Relaxed surfaces of YZr4N4 (I4/m)

Miller indices refer to the conventional cell with roughly a = 7.5 Å, c = 4.6 Å. A slab's termination, or an adsorbate's site, needn't be the most stable one. Unless it was free, the lattice is the bulk crystal's, which may come from another functional.

A (310) slab (20 N, 5 Y and 20 Zr atoms), relaxed in r2SCAN:
45
Lattice="4.5735 0 0 2.2868 11.741 0 0 0 24.9611" pbc="T T F"
Y 4.574 2.327 7.64
N 4.573 9.358 7.711
N 2.287 11.636 7.732
N 4.573 4.79 7.762
N 2.287 7.054 7.838
Zr 2.287 9.351 7.832
Zr 2.287 4.911 7.882
Zr 4.574 11.511 7.922
Zr 4.573 7.101 8.012
Zr 4.574 4.641 10.022
N 2.287 0.06 10.098
Zr 4.573 0.117 10.081
N 4.574 2.339 10.064
N 2.287 4.691 10.062
Zr 2.287 2.386 10.208
Zr 2.287 6.92 10.235
N 4.574 6.984 10.172
Y 4.573 9.373 10.191
Zr 4.573 11.704 12.301
N 4.574 0.007 12.383
N 2.287 2.275 12.435
Zr 4.573 2.228 12.476
Y 2.287 4.696 12.481
N 2.287 7.118 12.526
Zr 4.574 7.165 12.486
N 4.573 9.385 12.579
Zr 2.287 9.43 12.66
Zr 2.287 2.473 14.726
Y 4.574 0.02 14.771
N 4.573 2.409 14.789
Zr 2.287 7.007 14.753
N 2.287 4.702 14.899
Zr 4.573 4.751 14.939
N 4.573 7.054 14.897
N 2.286 9.332 14.863
Zr 4.574 9.275 14.88
Zr 4.574 2.292 16.949
Zr 2.287 9.622 17.039
Zr 2.287 0.041 17.129
N 2.287 2.339 17.123
Zr 2.287 4.482 17.079
N 4.574 4.603 17.199
N 4.573 9.498 17.229
N 4.574 0.034 17.25
Y 4.573 7.066 17.321

A (110) slab (24 N, 6 Y and 24 Zr atoms), relaxed in r2SCAN:
54
Lattice="4.5735 0 0 0 10.5014 0 0 0 31.0522" pbc="T T F"
Y 0 0.289 7.612
N 0 2.186 8.751
Zr 0 7.505 8.819
N 2.287 7.474 8.768
Zr 2.287 2.201 8.928
N 0 9.431 9.668
N 2.287 4.146 9.817
Zr 2.287 9.43 9.83
Zr 0 4.084 9.937
N 0 6.343 10.631
Zr 2.287 6.265 10.555
Zr 0 1 10.727
N 2.287 1.092 10.805
N 0 3.108 11.842
Zr 0 8.276 11.814
N 2.287 8.323 11.782
Zr 2.287 3.009 11.9
Y 0 5.27 12.882
Y 2.287 10.484 12.887
N 2.287 2.144 14.001
Zr 0 2.235 13.981
N 0 7.417 13.964
Zr 2.287 7.486 13.968
N 0 4.181 15.053
Zr 2.287 4.185 15.136
N 2.287 9.412 15.056
Zr 0 9.418 15.151
Zr 2.287 1.066 15.916
Zr 0 6.334 15.902
N 0 1.07 16
N 2.287 6.34 15.996
Zr 0 3.016 17.071
N 2.287 3.107 17.051
N 0 8.336 17.088
Zr 2.287 8.266 17.084
Y 2.287 5.268 18.165
Y 0 10.482 18.17
N 0 2.142 19.21
Zr 2.287 2.242 19.152
Zr 0 7.476 19.238
N 2.287 7.43 19.27
N 2.287 4.159 20.247
Zr 0 4.251 20.325
N 0 9.41 20.421
Zr 2.287 9.487 20.497
Zr 0 1.167 21.115
N 2.287 1.105 21.235
Zr 2.287 6.323 21.222
N 0 6.322 21.384
Zr 2.287 3.05 22.124
Zr 0 8.247 22.233
N 0 3.065 22.301
N 2.287 8.278 22.284
Y 0 4.961 23.44

A (100) slab (24 N, 6 Y and 24 Zr atoms), relaxed in r2SCAN:
54
Lattice="4.5735 0 0 0 14.8513 0 0 0 26.4385" pbc="T T F"
Y 0 14.578 7.555
N 0 12.508 8.419
N 0 4.938 8.481
Zr 2.287 4.929 8.566
Zr 2.287 12.468 8.663
Zr 0 2.841 9.056
N 2.287 2.955 9.126
N 2.287 10.337 9.081
Zr 0 10.389 9.193
N 0 0.691 9.809
Zr 2.287 0.789 9.929
N 0 8.234 9.888
Zr 2.287 8.343 9.999
Zr 0 6.135 10.388
N 2.287 5.973 10.467
N 2.287 13.401 10.649
Zr 0 13.47 10.587
Y 2.287 3.674 11.407
Y 2.287 11.145 11.45
N 2.287 1.413 12.126
N 2.287 8.835 12.116
Zr 0 1.369 12.159
Zr 0 8.809 12.193
Zr 2.287 6.58 12.633
N 0 6.651 12.711
Zr 2.287 14.031 12.745
N 0 14.091 12.808
N 2.287 4.473 13.63
Zr 0 4.533 13.694
N 2.287 11.913 13.728
Zr 0 11.984 13.806
Zr 2.287 9.755 14.246
N 0 2.3 14.313
Zr 2.287 2.344 14.28
N 0 9.729 14.322
Y 0 0.039 15.031
Y 0 7.419 14.989
N 0 5.164 15.789
Zr 2.287 5.094 15.851
N 0 12.591 15.971
Zr 2.287 12.429 16.05
Zr 0 10.221 16.44
Zr 0 2.924 16.51
N 2.287 3.022 16.629
N 2.287 10.33 16.55
Zr 2.287 8.175 17.246
N 0 0.758 17.313
Zr 2.287 0.872 17.383
N 0 8.227 17.357
Zr 0 6.097 17.776
Zr 0 13.635 17.873
N 2.287 6.056 18.019
N 2.287 13.626 17.957
Y 2.287 3.986 18.883
